Relaxed crystal structures

Ti2WB7 (R-3m), relaxed in r2SCAN:
{"group": "R-3m", "cell": {"a": 3.017, "c": 64.56}, "sites": [["Ti", "6c", 0, 0, 0.025], ["Ti", "6c", 0, 0, 0.0752], ["W", "6c", 0, 0, 0.1245], ["B", "6c", 0, 0, 0.3333], ["B", "6c", 0, 0, 0.3831], ["B", "6c", 0, 0, 0.2833], ["B", "6c", 0, 0, 0.4325], ["B", "6c", 0, 0, 0.2336], ["B", "6c", 0, 0, 0.1855], ["B", "6c", 0, 0, 0.1589]]}

Ti2AlB6 (P6/mmm), relaxed in r2SCAN:
{"group": "P6/mmm", "cell": {"a": 5.215, "c": 3.22}, "sites": [["Ti", "2c", "1/3", "2/3", 0], ["Al", "1a", 0, 0, 0], ["B", "6k", 0.3325, 0, 0.5]]}

Ti2AlB6 (C2/m), relaxed in r2SCAN:
{"group": "C2/m", "cell": {"a": 8.31, "b": 3.01, "c": 12.285, "beta": 96.67}, "sites": [["Al", "4i", 0.1656, 0, 0.0865], ["Ti", "4i", 0.5052, 0, 0.2519], ["Ti", "4i", 0.8336, 0, 0.4163], ["B", "4i", 0.8895, 0, 0.109], ["B", "4i", 0.2254, 0, 0.2765], ["B", "4i", 0.5568, 0, 0.4446], ["B", "4i", 0.8871, 0, 0.6114], ["B", "4i", 0.2198, 0, 0.7801], ["B", "4i", 0.5558, 0, 0.9452]]}

MgTi2B6 (C2/m), relaxed in PBEsol:
{"group": "C2/m", "cell": {"a": 8.348, "b": 3.028, "c": 12.451, "beta": 96.29}, "sites": [["Mg", "4i", 0.1737, 0, 0.0847], ["Ti", "4i", 0.5104, 0, 0.2555], ["Ti", "4i", 0.837, 0, 0.4185], ["B", "4i", 0.9037, 0, 0.1179], ["B", "4i", 0.2331, 0, 0.2822], ["B", "4i", 0.5581, 0, 0.4452], ["B", "4i", 0.8837, 0, 0.6096], ["B", "4i", 0.2072, 0, 0.7708], ["B", "4i", 0.5479, 0, 0.9403]]}

LiTi2B6 (C2/m), relaxed in PBEsol:
{"group": "C2/m", "cell": {"a": 8.239, "b": 3.017, "c": 12.286, "beta": 96.89}, "sites": [["Li", "4i", 0.1777, 0, 0.0829], ["Ti", "4i", 0.5051, 0, 0.2502], ["Ti", "4i", 0.8364, 0, 0.4174], ["B", "4i", 0.9101, 0, 0.1155], ["B", "4i", 0.23, 0, 0.2782], ["B", "4i", 0.557, 0, 0.4443], ["B", "4i", 0.885, 0, 0.6115], ["B", "4i", 0.2095, 0, 0.7742], ["B", "4i", 0.5426, 0, 0.9397]]}

MgTi2B6 (C2/m), relaxed in r2SCAN:
{"group": "C2/m", "cell": {"a": 8.404, "b": 3.035, "c": 12.496, "beta": 96.01}, "sites": [["Mg", "4i", 0.1724, 0, 0.0844], ["Ti", "4i", 0.5089, 0, 0.2552], ["Ti", "4i", 0.8365, 0, 0.4184], ["B", "4i", 0.9017, 0, 0.1168], ["B", "4i", 0.2317, 0, 0.2815], ["B", "4i", 0.5578, 0, 0.445], ["B", "4i", 0.8842, 0, 0.6098], ["B", "4i", 0.2092, 0, 0.7718], ["B", "4i", 0.549, 0, 0.9408]]}

MgTi2B6 (P6/mmm), relaxed in r2SCAN:
{"group": "P6/mmm", "cell": {"a": 3.033, "c": 19.991}, "sites": [["Mg", "2e", 0, 0, 0.0874], ["Ti", "2e", 0, 0, 0.2588], ["Ti", "2e", 0, 0, 0.419], ["B", "2c", "1/3", "2/3", 0], ["B", "4h", "1/3", "2/3", 0.1783], ["B", "4h", "1/3", "2/3", 0.3389], ["B", "2d", "1/3", "2/3", 0.5]]}
